Relaxed surfaces of Ti2CuAl5 (P4/mmm)

Miller indices refer to the conventional cell with roughly a = 3.9 Å, c = 7.8 Å. A slab's termination, or an adsorbate's site, needn't be the most stable one. Unless it was free, the lattice is the bulk crystal's, which may come from another functional.

A (112) slab (20 Al, 4 Cu and 8 Ti atoms), relaxed in RPBE:
32
Lattice="5.6513 0 0 0 9.648 0 0 0 21.6817" pbc="T T F"
Al 1.398 0.684 7.217
Al 4.253 0.684 7.217
Al 2.826 3.11 7.253
Al 1.424 5.561 7.279
Al 4.228 5.561 7.279
Ti 2.826 7.944 7.454
Cu 0 8.019 7.48
Ti 0 3.139 7.611
Ti 0 6.36 9.63
Al 1.421 8.722 9.612
Al 4.23 8.722 9.612
Al 0 1.488 9.686
Cu 2.826 6.334 9.684
Ti 2.826 1.539 9.792
Al 1.441 4.015 9.758
Al 4.21 4.015 9.758
Al 1.385 7.006 11.923
Al 4.267 7.006 11.923
Ti 0 9.482 11.89
Cu 0 4.687 11.998
Al 2.826 9.533 11.996
Al 1.404 2.299 12.07
Al 4.247 2.299 12.07
Ti 2.826 4.66 12.051
Ti 2.826 7.882 14.071
Cu 2.826 3.002 14.202
Ti 0 3.077 14.228
Al 1.402 5.46 14.403
Al 4.249 5.46 14.403
Al 0 7.911 14.428
Al 1.427 0.688 14.465
Al 4.224 0.688 14.465

A (112) slab with H added as an adsorbate (20 Al, 4 Cu, 1 H and 8 Ti atoms), relaxed in RPBE with the first 16 atoms held:
33
Lattice="5.6513 0 0 0 9.648 0 0 0 21.6817" pbc="T T F"
Al 1.398 0.684 5.967
Al 4.253 0.684 5.967
Al 2.826 3.11 6.003
Al 1.424 5.561 6.029
Al 4.228 5.561 6.029
Ti 2.826 7.944 6.204
Cu 0 8.019 6.23
Ti 0 3.139 6.361
Al 0 1.488 8.436
Cu 2.826 6.334 8.434
Ti 0 6.36 8.38
Al 1.421 8.722 8.362
Al 4.23 8.722 8.362
Ti 2.826 1.539 8.542
Al 1.441 4.015 8.508
Al 4.21 4.015 8.508
Ti 5.645 9.491 10.638
Al 1.388 7.017 10.653
Al 4.268 7.005 10.675
Al 1.406 2.313 10.835
Al 4.248 2.316 10.836
Cu 0.018 4.697 10.779
Ti 2.828 4.672 10.762
Al 2.823 9.535 10.754
Ti 2.806 7.854 12.822
Cu 2.811 2.95 13.009
Ti 0.004 3.065 13.016
Al 1.38 5.441 13.115
Al 4.23 5.437 13.112
Al 1.414 0.647 13.22
Al 4.213 0.665 13.225
Al 5.629 7.889 13.186
H 1.475 3.762 14.004

A (112) slab with H added as an adsorbate (20 Al, 4 Cu, 1 H and 8 Ti atoms), relaxed in RPBE with the first 16 atoms held:
33
Lattice="5.6513 0 0 0 9.648 0 0 0 21.6817" pbc="T T F"
Al 1.398 0.684 5.967
Al 4.253 0.684 5.967
Al 2.826 3.11 6.003
Al 1.424 5.561 6.029
Al 4.228 5.561 6.029
Ti 2.826 7.944 6.204
Cu 0 8.019 6.23
Ti 0 3.139 6.361
Al 0 1.488 8.436
Cu 2.826 6.334 8.434
Ti 0 6.36 8.38
Al 1.421 8.722 8.362
Al 4.23 8.722 8.362
Ti 2.826 1.539 8.542
Al 1.441 4.015 8.508
Al 4.21 4.015 8.508
Ti 0 9.5 10.633
Cu 0 4.685 10.708
Al 1.389 7.023 10.676
Al 4.262 7.023 10.676
Al 2.826 9.538 10.744
Al 1.407 2.316 10.821
Al 4.245 2.316 10.821
Ti 2.826 4.683 10.796
Ti 2.826 7.86 12.858
Cu 2.826 3.042 12.953
Ti 0 3.083 12.984
Al 1.375 5.442 13.092
Al 4.276 5.442 13.092
Al 0 7.949 13.149
Al 1.431 0.701 13.21
Al 4.22 0.701 13.21
H 2.826 6.371 14.04
